Relaxed structures from a DFT study of an adlayer of atomic O on Co(0001)

They can include metastable forms and reference structures, such as a clean host or a free molecule. Learned potentials proposed many of the starting structures, and made any amorphous part.

A slab (Co64O, net moment 104.7 μB), relaxed in rev-vdW-DF2 with the first 32 atoms held:
65
Lattice="9.913 0 0 -4.9565 8.5849 0 0 0 20" pbc="T T F"
Co 0 1.431 6
Co 2.478 1.431 6
Co 4.957 1.431 6
Co 7.435 1.431 6
Co -1.239 3.577 6
Co 1.239 3.577 6
Co 3.717 3.577 6
Co 6.196 3.577 6
Co -2.478 5.723 6
Co 0 5.723 6
Co 2.478 5.723 6
Co 4.957 5.723 6
Co -3.717 7.87 6
Co -1.239 7.87 6
Co 1.239 7.87 6
Co 3.717 7.87 6
Co 1.239 0.715 8.001
Co 3.717 0.715 8.001
Co 6.196 0.715 8.001
Co 8.674 0.715 8.001
Co 0 2.862 8.001
Co 2.478 2.862 8.001
Co 4.957 2.862 8.001
Co 7.435 2.862 8.001
Co -1.239 5.008 8.001
Co 1.239 5.008 8.001
Co 3.717 5.008 8.001
Co 6.196 5.008 8.001
Co -2.478 7.154 8.001
Co 0 7.154 8.001
Co 2.478 7.154 8.001
Co 4.957 7.154 8.001
Co 2.487 1.425 10.05
Co 7.445 1.426 10.04
Co -1.232 3.573 10.04
Co 6.205 3.573 10.037
Co -2.47 5.716 10.037
Co 0.009 5.716 10.04
Co 2.487 5.716 10.036
Co 4.965 5.718 10.038
Co 1.247 7.864 10.037
Co 3.727 7.864 10.036
Co 0.015 1.426 10.052
Co 4.959 1.423 10.051
Co 1.251 3.566 10.052
Co 3.721 3.564 10.051
Co -3.705 7.872 10.051
Co -1.233 7.869 10.051
Co 6.21 0.705 11.975
Co 8.676 0.707 11.975
Co -0.035 2.882 11.976
Co 5.006 2.878 11.973
Co 7.441 2.853 11.982
Co -1.229 5.006 11.982
Co 1.247 5.01 11.975
Co 3.725 5.008 11.974
Co 6.198 5.007 11.98
Co -2.471 7.103 11.974
Co 0.015 7.146 11.976
Co 2.488 7.149 11.982
Co 4.96 7.146 11.973
Co 1.198 0.684 12.056
Co 3.776 0.679 12.06
Co 2.484 2.911 12.057
O 2.483 1.426 13.158

A slab (Co64O, net moment 104.7 μB), relaxed in rev-vdW-DF2 with the first 32 atoms held:
65
Lattice="9.913 0 0 -4.9565 8.5849 0 0 0 20" pbc="T T F"
Co 0 1.431 6
Co 2.478 1.431 6
Co 4.957 1.431 6
Co 7.435 1.431 6
Co -1.239 3.577 6
Co 1.239 3.577 6
Co 3.717 3.577 6
Co 6.196 3.577 6
Co -2.478 5.723 6
Co 0 5.723 6
Co 2.478 5.723 6
Co 4.957 5.723 6
Co -3.717 7.87 6
Co -1.239 7.87 6
Co 1.239 7.87 6
Co 3.717 7.87 6
Co 1.239 0.715 8.001
Co 3.717 0.715 8.001
Co 6.196 0.715 8.001
Co 8.674 0.715 8.001
Co 0 2.862 8.001
Co 2.478 2.862 8.001
Co 4.957 2.862 8.001
Co 7.435 2.862 8.001
Co -1.239 5.008 8.001
Co 1.239 5.008 8.001
Co 3.717 5.008 8.001
Co 6.196 5.008 8.001
Co -2.478 7.154 8.001
Co 0 7.154 8.001
Co 2.478 7.154 8.001
Co 4.957 7.154 8.001
Co 0.005 1.43 10.027
Co 7.443 1.43 10.027
Co -1.233 3.575 10.04
Co 1.248 3.572 10.035
Co 6.199 3.57 10.033
Co -2.472 5.719 10.038
Co 0.005 5.718 10.04
Co 2.481 5.718 10.027
Co 4.965 5.718 10.026
Co -3.709 7.864 10.026
Co -1.232 7.87 10.033
Co 1.244 7.862 10.027
Co 3.724 7.865 10.037
Co 2.489 1.43 10.068
Co 4.96 1.428 10.069
Co 3.723 3.568 10.068
Co 1.207 0.693 11.963
Co 6.238 0.691 11.965
Co 8.678 0.714 11.971
Co 0.002 2.858 11.97
Co 7.441 2.858 11.97
Co -1.236 5.005 11.981
Co 1.243 5.007 11.97
Co 3.72 5.046 11.963
Co 6.199 5.007 11.967
Co 0.006 7.149 11.97
Co 4.964 7.15 11.971
Co -2.476 7.151 11.967
Co 2.481 7.15 11.971
Co 3.722 0.673 12.08
Co 2.444 2.881 12.084
Co 4.995 2.878 12.08
O 3.724 2.142 13.211

A slab (Co64O4, net moment 105.1 μB), relaxed in rev-vdW-DF2 with the first 32 atoms held:
68
Lattice="9.913 0 0 -4.9565 8.5849 0 0 0 20" pbc="T T F"
Co 0 1.431 6
Co 2.478 1.431 6
Co 4.957 1.431 6
Co 7.435 1.431 6
Co -1.239 3.577 6
Co 1.239 3.577 6
Co 3.717 3.577 6
Co 6.196 3.577 6
Co -2.478 5.723 6
Co 0 5.723 6
Co 2.478 5.723 6
Co 4.957 5.723 6
Co -3.717 7.87 6
Co -1.239 7.87 6
Co 1.239 7.87 6
Co 3.717 7.87 6
Co 1.239 0.715 8.001
Co 3.717 0.715 8.001
Co 6.196 0.715 8.001
Co 8.674 0.715 8.001
Co 0 2.862 8.001
Co 2.478 2.862 8.001
Co 4.957 2.862 8.001
Co 7.435 2.862 8.001
Co -1.239 5.008 8.001
Co 1.239 5.008 8.001
Co 3.717 5.008 8.001
Co 6.196 5.008 8.001
Co -2.478 7.154 8.001
Co 0 7.154 8.001
Co 2.478 7.154 8.001
Co 4.957 7.154 8.001
Co 0.003 1.427 10.043
Co 2.478 1.428 10.021
Co 4.954 1.43 10.03
Co 7.438 1.431 10.023
Co -1.241 3.576 10.027
Co 1.247 3.577 10.022
Co 3.713 3.567 10.018
Co 6.205 3.581 10.042
Co -2.477 5.724 10.024
Co 2.475 5.723 10.044
Co 4.965 5.725 10.018
Co -3.71 7.872 10.042
Co -1.24 7.866 10.034
Co 3.71 7.875 10.03
Co -0.002 5.725 10.061
Co 1.248 7.875 10.066
Co 0.009 2.899 11.927
Co 4.957 2.899 11.933
Co 3.748 4.989 11.933
Co 4.932 7.167 11.936
Co 1.198 0.692 12.026
Co 3.75 0.694 12.01
Co 6.142 0.737 12.02
Co 8.718 0.682 12.024
Co 2.479 2.911 12.026
Co 7.447 2.873 12.02
Co -1.227 4.957 12.019
Co 1.239 4.972 12.047
Co 6.143 4.993 12.025
Co -2.47 7.163 12.015
Co 0.019 7.215 12.035
Co 2.533 7.102 12.059
O 2.484 1.429 13.124
O 7.445 1.406 13.138
O -2.495 5.696 13.144
O 1.229 6.417 13.19

A slab (Co64O4, net moment 104.4 μB), relaxed in rev-vdW-DF2 with the first 32 atoms held:
68
Lattice="9.913 0 0 -4.9565 8.5849 0 0 0 20" pbc="T T F"
Co 0 1.431 6
Co 2.478 1.431 6
Co 4.957 1.431 6
Co 7.435 1.431 6
Co -1.239 3.577 6
Co 1.239 3.577 6
Co 3.717 3.577 6
Co 6.196 3.577 6
Co -2.478 5.723 6
Co 0 5.723 6
Co 2.478 5.723 6
Co 4.957 5.723 6
Co -3.717 7.87 6
Co -1.239 7.87 6
Co 1.239 7.87 6
Co 3.717 7.87 6
Co 1.239 0.715 8.001
Co 3.717 0.715 8.001
Co 6.196 0.715 8.001
Co 8.674 0.715 8.001
Co 0 2.862 8.001
Co 2.478 2.862 8.001
Co 4.957 2.862 8.001
Co 7.435 2.862 8.001
Co -1.239 5.008 8.001
Co 1.239 5.008 8.001
Co 3.717 5.008 8.001
Co 6.196 5.008 8.001
Co -2.478 7.154 8.001
Co 0 7.154 8.001
Co 2.478 7.154 8.001
Co 4.957 7.154 8.001
Co 0 1.429 10.042
Co 2.479 1.431 10.019
Co 4.956 1.429 10.042
Co 7.435 1.431 10.018
Co -1.241 3.578 10.042
Co 1.241 3.578 10.042
Co 3.716 3.578 10.041
Co 6.197 3.578 10.042
Co -2.478 5.721 10.042
Co 0 5.723 10.018
Co 2.478 5.721 10.042
Co 4.956 5.723 10.018
Co -3.719 7.871 10.042
Co -1.237 7.871 10.042
Co 1.238 7.871 10.042
Co 3.719 7.871 10.042
Co 0 2.862 11.943
Co 4.956 2.862 11.943
Co -2.478 7.154 11.943
Co 2.479 7.154 11.943
Co 1.2 0.693 12.023
Co 3.756 0.693 12.023
Co 6.157 0.693 12.022
Co 8.713 0.693 12.022
Co 2.479 2.907 12.022
Co 7.435 2.907 12.022
Co -1.278 4.986 12.022
Co 1.278 4.985 12.022
Co 3.679 4.985 12.023
Co 6.235 4.986 12.022
Co 0.001 7.199 12.023
Co 4.956 7.199 12.023
O 2.478 1.431 13.125
O 7.435 1.431 13.124
O 0 5.723 13.125
O 4.957 5.723 13.125

A slab (Co64O4, net moment 104.8 μB), relaxed in rev-vdW-DF2 with the first 32 atoms held:
68
Lattice="9.913 0 0 -4.9565 8.5849 0 0 0 20" pbc="T T F"
Co 0 1.431 6
Co 2.478 1.431 6
Co 4.957 1.431 6
Co 7.435 1.431 6
Co -1.239 3.577 6
Co 1.239 3.577 6
Co 3.717 3.577 6
Co 6.196 3.577 6
Co -2.478 5.723 6
Co 0 5.723 6
Co 2.478 5.723 6
Co 4.957 5.723 6
Co -3.717 7.87 6
Co -1.239 7.87 6
Co 1.239 7.87 6
Co 3.717 7.87 6
Co 1.239 0.715 8.001
Co 3.717 0.715 8.001
Co 6.196 0.715 8.001
Co 8.674 0.715 8.001
Co 0 2.862 8.001
Co 2.478 2.862 8.001
Co 4.957 2.862 8.001
Co 7.435 2.862 8.001
Co -1.239 5.008 8.001
Co 1.239 5.008 8.001
Co 3.717 5.008 8.001
Co 6.196 5.008 8.001
Co -2.478 7.154 8.001
Co 0 7.154 8.001
Co 2.478 7.154 8.001
Co 4.957 7.154 8.001
Co 0 1.427 10.044
Co 2.481 1.428 10.016
Co 4.959 1.434 10.038
Co 7.434 1.428 10.017
Co -1.237 3.58 10.032
Co 1.237 3.58 10.031
Co -2.475 5.717 10.02
Co 0.001 5.726 10.021
Co 2.476 5.717 10.022
Co 4.956 5.718 10.04
Co -3.712 7.875 10.018
Co -1.236 7.869 10.045
Co 1.238 7.868 10.044
Co 3.714 7.875 10.018
Co 3.716 3.572 10.067
Co 6.198 3.573 10.066
Co 0 2.86 11.936
Co -2.515 7.13 11.933
Co 2.518 7.129 11.934
Co 4.958 7.182 11.936
Co 1.199 0.681 12.024
Co 3.761 0.695 12.015
Co 6.155 0.691 12.015
Co 8.715 0.679 12.022
Co 2.436 2.895 12.018
Co 4.956 2.865 12.047
Co 7.476 2.895 12.018
Co -1.28 4.99 12.014
Co 1.284 4.99 12.017
Co 3.689 5.026 12.049
Co 6.225 5.032 12.046
Co 0.003 7.203 12.027
O 2.477 1.412 13.122
O 7.436 1.411 13.122
O 0 5.716 13.118
O 4.964 4.333 13.192

A slab (Co64O4, net moment 104.8 μB), relaxed in rev-vdW-DF2 with the first 32 atoms held:
68
Lattice="9.913 0 0 -4.9565 8.5849 0 0 0 20" pbc="T T F"
Co 0 1.431 6
Co 2.478 1.431 6
Co 4.957 1.431 6
Co 7.435 1.431 6
Co -1.239 3.577 6
Co 1.239 3.577 6
Co 3.717 3.577 6
Co 6.196 3.577 6
Co -2.478 5.723 6
Co 0 5.723 6
Co 2.478 5.723 6
Co 4.957 5.723 6
Co -3.717 7.87 6
Co -1.239 7.87 6
Co 1.239 7.87 6
Co 3.717 7.87 6
Co 1.239 0.715 8.001
Co 3.717 0.715 8.001
Co 6.196 0.715 8.001
Co 8.674 0.715 8.001
Co 0 2.862 8.001
Co 2.478 2.862 8.001
Co 4.957 2.862 8.001
Co 7.435 2.862 8.001
Co -1.239 5.008 8.001
Co 1.239 5.008 8.001
Co 3.717 5.008 8.001
Co 6.196 5.008 8.001
Co -2.478 7.154 8.001
Co 0 7.154 8.001
Co 2.478 7.154 8.001
Co 4.957 7.154 8.001
Co 0.007 1.435 10.039
Co 2.478 1.43 10.027
Co 4.955 1.42 10.038
Co 7.434 1.43 10.039
Co -1.239 3.576 10.027
Co 1.238 3.566 10.038
Co 3.716 3.576 10.04
Co 6.203 3.581 10.038
Co -2.48 5.712 10.038
Co -0.001 5.723 10.039
Co 2.485 5.727 10.038
Co 4.957 5.722 10.027
Co -3.718 7.869 10.04
Co -1.232 7.874 10.039
Co 1.239 7.869 10.027
Co 3.716 7.858 10.038
Co 8.704 0.697 11.931
Co 4.987 2.844 11.931
Co 1.269 4.99 11.931
Co -2.448 7.136 11.931
Co 1.198 0.69 12.023
Co 3.726 0.709 12.029
Co 6.197 0.761 12.023
Co 7.394 2.837 12.021
Co 0.007 2.856 12.027
Co 2.479 2.908 12.024
Co 3.677 4.984 12.021
Co 6.204 5.002 12.027
Co -1.238 5.053 12.022
Co -0.041 7.129 12.021
Co 2.486 7.148 12.027
Co 4.957 7.199 12.023
O 2.443 1.449 13.143
O -1.274 3.595 13.143
O 4.923 5.742 13.143
O 1.204 7.887 13.143

A slab (Co64O6, net moment 104 μB), relaxed in rev-vdW-DF2 with the first 32 atoms held:
70
Lattice="9.913 0 0 -4.9565 8.5849 0 0 0 20" pbc="T T F"
Co 0 1.431 6
Co 2.478 1.431 6
Co 4.957 1.431 6
Co 7.435 1.431 6
Co -1.239 3.577 6
Co 1.239 3.577 6
Co 3.717 3.577 6
Co 6.196 3.577 6
Co -2.478 5.723 6
Co 0 5.723 6
Co 2.478 5.723 6
Co 4.957 5.723 6
Co -3.717 7.87 6
Co -1.239 7.87 6
Co 1.239 7.87 6
Co 3.717 7.87 6
Co 1.239 0.715 8.001
Co 3.717 0.715 8.001
Co 6.196 0.715 8.001
Co 8.674 0.715 8.001
Co 0 2.862 8.001
Co 2.478 2.862 8.001
Co 4.957 2.862 8.001
Co 7.435 2.862 8.001
Co -1.239 5.008 8.001
Co 1.239 5.008 8.001
Co 3.717 5.008 8.001
Co 6.196 5.008 8.001
Co -2.478 7.154 8.001
Co 0 7.154 8.001
Co 2.478 7.154 8.001
Co 4.957 7.154 8.001
Co 0.004 1.444 10.036
Co 2.476 1.423 10.033
Co 4.958 1.427 9.998
Co 7.436 1.416 10.024
Co -1.229 3.572 10.023
Co 1.23 3.576 10.025
Co 3.717 3.58 10.034
Co 6.205 3.574 10.043
Co -2.477 5.719 9.998
Co 0.001 5.709 10.024
Co 2.482 5.737 10.036
Co 4.955 5.715 10.033
Co -3.718 7.872 10.034
Co -1.23 7.866 10.043
Co 1.249 7.864 10.023
Co 3.708 7.869 10.025
Co 1.239 0.715 12.029
Co 3.724 0.768 12.015
Co 6.167 0.78 11.988
Co 8.702 0.756 11.989
Co 2.509 2.844 11.972
Co 4.962 2.828 12.018
Co 7.413 2.806 11.976
Co 1.267 5.049 11.989
Co 3.717 5.008 12.029
Co -1.268 5.072 11.988
Co 6.202 5.061 12.015
Co -2.473 7.12 12.018
Co -0.021 7.099 11.976
Co 4.987 7.137 11.972
Co 0.002 2.831 12.136
Co 2.48 7.123 12.136
O -1.363 3.63 13.117
O 1.349 3.618 13.137
O 1.116 7.923 13.117
O 3.827 7.911 13.137
O 4.986 4.266 13.163
O -2.448 8.559 13.163

A slab (Co64O6, net moment 101.7 μB), relaxed in rev-vdW-DF2 with the first 32 atoms held:
70
Lattice="9.913 0 0 -4.9565 8.5849 0 0 0 20" pbc="T T F"
Co 0 1.431 6
Co 2.478 1.431 6
Co 4.957 1.431 6
Co 7.435 1.431 6
Co -1.239 3.577 6
Co 1.239 3.577 6
Co 3.717 3.577 6
Co 6.196 3.577 6
Co -2.478 5.723 6
Co 0 5.723 6
Co 2.478 5.723 6
Co 4.957 5.723 6
Co -3.717 7.87 6
Co -1.239 7.87 6
Co 1.239 7.87 6
Co 3.717 7.87 6
Co 1.239 0.715 8.001
Co 3.717 0.715 8.001
Co 6.196 0.715 8.001
Co 8.674 0.715 8.001
Co 0 2.862 8.001
Co 2.478 2.862 8.001
Co 4.957 2.862 8.001
Co 7.435 2.862 8.001
Co -1.239 5.008 8.001
Co 1.239 5.008 8.001
Co 3.717 5.008 8.001
Co 6.196 5.008 8.001
Co -2.478 7.154 8.001
Co 0 7.154 8.001
Co 2.478 7.154 8.001
Co 4.957 7.154 8.001
Co 0.001 1.431 10.019
Co 2.487 1.425 10.003
Co 4.958 1.426 10.008
Co 7.428 1.426 10.003
Co -1.238 3.576 10.021
Co 1.239 3.576 10.019
Co 3.712 3.586 10.041
Co 6.201 3.586 10.042
Co -2.483 5.714 10.041
Co 0.001 5.731 10.003
Co 2.484 5.714 10.04
Co -3.728 7.869 10.041
Co -1.234 7.87 10.008
Co 1.237 7.871 10.009
Co 3.729 7.869 10.04
Co 4.958 5.723 10.086
Co 0.001 2.861 11.918
Co 1.192 0.721 12.004
Co 3.761 0.69 11.985
Co 6.156 0.69 11.986
Co 8.727 0.719 12.001
Co 2.449 2.899 12.003
Co 4.955 2.871 11.951
Co 7.465 2.901 12.004
Co -1.259 4.962 12.003
Co 1.262 4.96 12.001
Co 2.489 7.147 11.952
Co -2.486 7.151 11.951
Co 0.002 7.2 11.986
Co 3.648 4.966 12.214
Co 6.266 4.967 12.21
Co 4.957 7.233 12.209
O 2.493 1.422 13.098
O 7.425 1.422 13.094
O 0.003 5.735 13.094
O 4.961 4.132 13.218
O -3.578 6.517 13.215
O 3.581 6.519 13.219

A slab (Co64O6, net moment 103.6 μB), relaxed in rev-vdW-DF2 with the first 32 atoms held:
70
Lattice="9.913 0 0 -4.9565 8.5849 0 0 0 20" pbc="T T F"
Co 0 1.431 6
Co 2.478 1.431 6
Co 4.957 1.431 6
Co 7.435 1.431 6
Co -1.239 3.577 6
Co 1.239 3.577 6
Co 3.717 3.577 6
Co 6.196 3.577 6
Co -2.478 5.723 6
Co 0 5.723 6
Co 2.478 5.723 6
Co 4.957 5.723 6
Co -3.717 7.87 6
Co -1.239 7.87 6
Co 1.239 7.87 6
Co 3.717 7.87 6
Co 1.239 0.715 8.001
Co 3.717 0.715 8.001
Co 6.196 0.715 8.001
Co 8.674 0.715 8.001
Co 0 2.862 8.001
Co 2.478 2.862 8.001
Co 4.957 2.862 8.001
Co 7.435 2.862 8.001
Co -1.239 5.008 8.001
Co 1.239 5.008 8.001
Co 3.717 5.008 8.001
Co 6.196 5.008 8.001
Co -2.478 7.154 8.001
Co 0 7.154 8.001
Co 2.478 7.154 8.001
Co 4.957 7.154 8.001
Co 0.001 1.421 9.998
Co 4.955 1.422 9.997
Co 7.435 1.428 10.021
Co -1.237 3.575 10.041
Co 1.251 3.576 10.024
Co 3.706 3.575 10.024
Co 6.193 3.575 10.041
Co -2.478 5.726 10.026
Co 0.002 5.711 9.998
Co 4.955 5.71 9.998
Co -3.722 7.867 10.041
Co -1.235 7.868 10.041
Co 1.253 7.864 10.022
Co 3.704 7.864 10.022
Co 2.478 1.445 10.081
Co 2.478 5.73 10.069
Co 1.221 0.709 12.02
Co 3.735 0.709 12.02
Co 6.177 0.783 11.985
Co 8.693 0.784 11.986
Co -0.015 2.805 11.968
Co 4.971 2.805 11.968
Co 7.435 2.834 12.032
Co 1.204 5.043 11.996
Co 3.753 5.043 11.996
Co -1.244 5.059 12.011
Co 6.201 5.058 12.012
Co -0.009 7.102 11.966
Co 4.965 7.102 11.965
Co -2.479 7.162 12.034
Co 2.478 7.126 12.146
Co 2.478 2.861 12.153
O 1.103 3.608 13.14
O 3.854 3.608 13.14
O 1.117 7.932 13.122
O 3.84 7.932 13.122
O 2.479 0.022 13.187
O -2.478 4.294 13.156

A slab (Co64O6, net moment 102.3 μB), relaxed in rev-vdW-DF2 with the first 32 atoms held:
70
Lattice="9.913 0 0 -4.9565 8.5849 0 0 0 20" pbc="T T F"
Co 0 1.431 6
Co 2.478 1.431 6
Co 4.957 1.431 6
Co 7.435 1.431 6
Co -1.239 3.577 6
Co 1.239 3.577 6
Co 3.717 3.577 6
Co 6.196 3.577 6
Co -2.478 5.723 6
Co 0 5.723 6
Co 2.478 5.723 6
Co 4.957 5.723 6
Co -3.717 7.87 6
Co -1.239 7.87 6
Co 1.239 7.87 6
Co 3.717 7.87 6
Co 1.239 0.715 8.001
Co 3.717 0.715 8.001
Co 6.196 0.715 8.001
Co 8.674 0.715 8.001
Co 0 2.862 8.001
Co 2.478 2.862 8.001
Co 4.957 2.862 8.001
Co 7.435 2.862 8.001
Co -1.239 5.008 8.001
Co 1.239 5.008 8.001
Co 3.717 5.008 8.001
Co 6.196 5.008 8.001
Co -2.478 7.154 8.001
Co 0 7.154 8.001
Co 2.478 7.154 8.001
Co 4.957 7.154 8.001
Co -0.008 1.427 10.011
Co 2.479 1.434 10.04
Co 4.947 1.434 10.028
Co 7.427 1.428 10.046
Co -1.237 3.574 10.015
Co 1.235 3.573 10.009
Co 3.728 3.566 10.039
Co 6.192 3.566 10.023
Co -2.485 5.729 10.037
Co -0.002 5.717 10.041
Co 2.476 5.725 10.023
Co 4.946 5.724 10.003
Co -3.717 7.854 10.04
Co 1.236 7.873 10.006
Co 3.714 7.875 10.005
Co -1.244 7.882 10.078
Co 3.721 5.005 11.919
Co 1.242 0.697 11.959
Co 6.191 0.67 11.987
Co 8.678 0.759 11.998
Co -0.032 2.829 11.991
Co 2.507 2.885 12.003
Co 7.514 2.853 12
Co -1.263 5.001 11.987
Co 1.269 5.046 12.007
Co 6.157 5.065 11.968
Co 0.065 7.117 12.008
Co 2.439 7.138 11.993
Co 4.971 7.103 12
Co 3.667 0.756 12.141
Co 4.944 2.88 12.138
Co -2.506 7.124 12.203
O 1.208 3.574 13.114
O 6.313 3.685 13.115
O 3.707 7.873 13.101
O 2.355 0.067 13.223
O 5.01 1.355 13.179
O -1.125 6.358 13.186

A slab (Co64O8, net moment 98 μB), relaxed in rev-vdW-DF2 with the first 32 atoms held:
72
Lattice="9.913 0 0 -4.9565 8.5849 0 0 0 20" pbc="T T F"
Co 0 1.431 6
Co 2.478 1.431 6
Co 4.957 1.431 6
Co 7.435 1.431 6
Co -1.239 3.577 6
Co 1.239 3.577 6
Co 3.717 3.577 6
Co 6.196 3.577 6
Co -2.478 5.723 6
Co 0 5.723 6
Co 2.478 5.723 6
Co 4.957 5.723 6
Co -3.717 7.87 6
Co -1.239 7.87 6
Co 1.239 7.87 6
Co 3.717 7.87 6
Co 1.239 0.715 8.001
Co 3.717 0.715 8.001
Co 6.196 0.715 8.001
Co 8.674 0.715 8.001
Co 0 2.862 8.001
Co 2.478 2.862 8.001
Co 4.957 2.862 8.001
Co 7.435 2.862 8.001
Co -1.239 5.008 8.001
Co 1.239 5.008 8.001
Co 3.717 5.008 8.001
Co 6.196 5.008 8.001
Co -2.478 7.154 8.001
Co 0 7.154 8.001
Co 2.478 7.154 8.001
Co 4.957 7.154 8.001
Co 0 1.421 10.036
Co 2.477 1.412 9.982
Co 4.956 1.421 10.036
Co 7.434 1.412 9.982
Co -1.243 3.58 10.025
Co 1.242 3.58 10.026
Co 3.713 3.579 10.025
Co 6.199 3.58 10.026
Co -2.479 5.705 9.982
Co 0 5.714 10.036
Co 2.478 5.705 9.982
Co 4.956 5.714 10.036
Co -3.715 7.872 10.026
Co -1.243 7.872 10.025
Co 1.242 7.872 10.026
Co 3.714 7.872 10.025
Co 2.479 2.833 11.953
Co 7.436 2.833 11.953
Co 0 2.912 11.967
Co 4.957 2.913 11.966
Co -2.477 7.126 11.953
Co 2.479 7.126 11.953
Co 0 7.205 11.966
Co 4.957 7.204 11.966
Co 1.218 0.698 12.107
Co 3.738 0.698 12.106
Co 6.175 0.698 12.108
Co 8.695 0.698 12.106
Co -1.218 4.99 12.106
Co 1.218 4.991 12.108
Co 3.738 4.991 12.106
Co 6.175 4.991 12.108
O 2.479 1.489 13.158
O 7.436 1.489 13.158
O 0 4.219 13.234
O 4.956 4.22 13.234
O -2.476 5.782 13.158
O 2.479 5.782 13.158
O 0 8.511 13.234
O 4.956 8.511 13.234

A slab (Co64O8, net moment 98.5 μB), relaxed in rev-vdW-DF2 with the first 32 atoms held:
72
Lattice="9.913 0 0 -4.9565 8.5849 0 0 0 20" pbc="T T F"
Co 0 1.431 6
Co 2.478 1.431 6
Co 4.957 1.431 6
Co 7.435 1.431 6
Co -1.239 3.577 6
Co 1.239 3.577 6
Co 3.717 3.577 6
Co 6.196 3.577 6
Co -2.478 5.723 6
Co 0 5.723 6
Co 2.478 5.723 6
Co 4.957 5.723 6
Co -3.717 7.87 6
Co -1.239 7.87 6
Co 1.239 7.87 6
Co 3.717 7.87 6
Co 1.239 0.715 8.001
Co 3.717 0.715 8.001
Co 6.196 0.715 8.001
Co 8.674 0.715 8.001
Co 0 2.862 8.001
Co 2.478 2.862 8.001
Co 4.957 2.862 8.001
Co 7.435 2.862 8.001
Co -1.239 5.008 8.001
Co 1.239 5.008 8.001
Co 3.717 5.008 8.001
Co 6.196 5.008 8.001
Co -2.478 7.154 8.001
Co 0 7.154 8.001
Co 2.478 7.154 8.001
Co 4.957 7.154 8.001
Co 0.005 1.431 10.027
Co 2.48 1.414 9.978
Co 7.435 1.428 9.998
Co 1.242 3.579 10.038
Co 3.711 3.576 9.99
Co 6.204 3.577 10.025
Co -2.476 5.703 9.998
Co 0.001 5.707 10.038
Co 2.475 5.711 9.993
Co 4.967 5.714 10.02
Co -3.721 7.88 10.017
Co -1.239 7.876 10.015
Co 1.244 7.873 10.028
Co 3.717 7.873 10.03
Co 4.961 1.422 10.062
Co -1.265 3.575 10.073
Co 2.511 2.839 11.95
Co 4.905 2.898 11.95
Co -2.477 7.148 11.923
Co -0.011 2.911 11.977
Co 3.738 4.99 11.964
Co 2.48 7.134 11.966
Co -0.009 7.196 11.961
Co 4.963 7.171 11.976
Co 1.222 0.705 12.093
Co 3.741 0.691 12.118
Co 6.188 0.651 12.128
Co 8.717 0.705 12.073
Co 7.413 2.814 12.119
Co -1.183 5.012 12.137
Co 1.226 4.983 12.121
Co 6.174 5.041 12.079
O 6.059 3.572 13.144
O 2.561 5.73 13.14
O -2.463 5.837 13.141
O 7.476 1.353 13.195
O 2.481 1.498 13.158
O -0.013 8.489 13.242
O 4.969 8.498 13.215
O 0.011 4.206 13.253

A slab (Co64O8, net moment 98.8 μB), relaxed in rev-vdW-DF2 with the first 32 atoms held:
72
Lattice="9.913 0 0 -4.9565 8.5849 0 0 0 20" pbc="T T F"
Co 0 1.431 6
Co 2.478 1.431 6
Co 4.957 1.431 6
Co 7.435 1.431 6
Co -1.239 3.577 6
Co 1.239 3.577 6
Co 3.717 3.577 6
Co 6.196 3.577 6
Co -2.478 5.723 6
Co 0 5.723 6
Co 2.478 5.723 6
Co 4.957 5.723 6
Co -3.717 7.87 6
Co -1.239 7.87 6
Co 1.239 7.87 6
Co 3.717 7.87 6
Co 1.239 0.715 8.001
Co 3.717 0.715 8.001
Co 6.196 0.715 8.001
Co 8.674 0.715 8.001
Co 0 2.862 8.001
Co 2.478 2.862 8.001
Co 4.957 2.862 8.001
Co 7.435 2.862 8.001
Co -1.239 5.008 8.001
Co 1.239 5.008 8.001
Co 3.717 5.008 8.001
Co 6.196 5.008 8.001
Co -2.478 7.154 8.001
Co 0 7.154 8.001
Co 2.478 7.154 8.001
Co 4.957 7.154 8.001
Co -0.005 1.437 10.014
Co 2.481 1.443 10.013
Co 7.431 1.442 10.031
Co -1.245 3.584 9.983
Co 1.241 3.577 10.007
Co 6.182 3.575 10.041
Co -2.485 5.713 9.992
Co -0.011 5.741 10.015
Co 2.485 5.714 10.009
Co 4.945 5.73 9.989
Co -3.72 7.865 10.038
Co -1.23 7.876 9.999
Co 1.222 7.88 9.999
Co 3.727 7.865 10.023
Co 4.953 1.416 10.095
Co 3.731 3.586 10.068
Co 1.245 5.005 11.934
Co -2.46 7.099 11.933
Co 2.476 7.145 11.923
Co 1.213 0.74 11.985
Co 8.705 0.679 11.975
Co 0.036 2.848 11.967
Co -1.239 5.021 11.96
Co 6.187 5.034 11.956
Co 3.626 0.714 12.101
Co 6.291 0.734 12.137
Co 2.471 2.87 12.122
Co 7.415 2.879 12.065
Co 3.699 5.053 12.133
Co 0.012 7.131 12.092
Co 4.971 7.187 12.133
Co 4.986 2.778 12.165
O -1.165 3.618 13.108
O -1.34 7.784 13.148
O 0.013 0.094 13.21
O 3.659 2.098 13.244
O 2.364 4.384 13.193
O 5.041 5.698 13.184
O 1.35 7.801 13.154
O 6.295 2.153 13.272
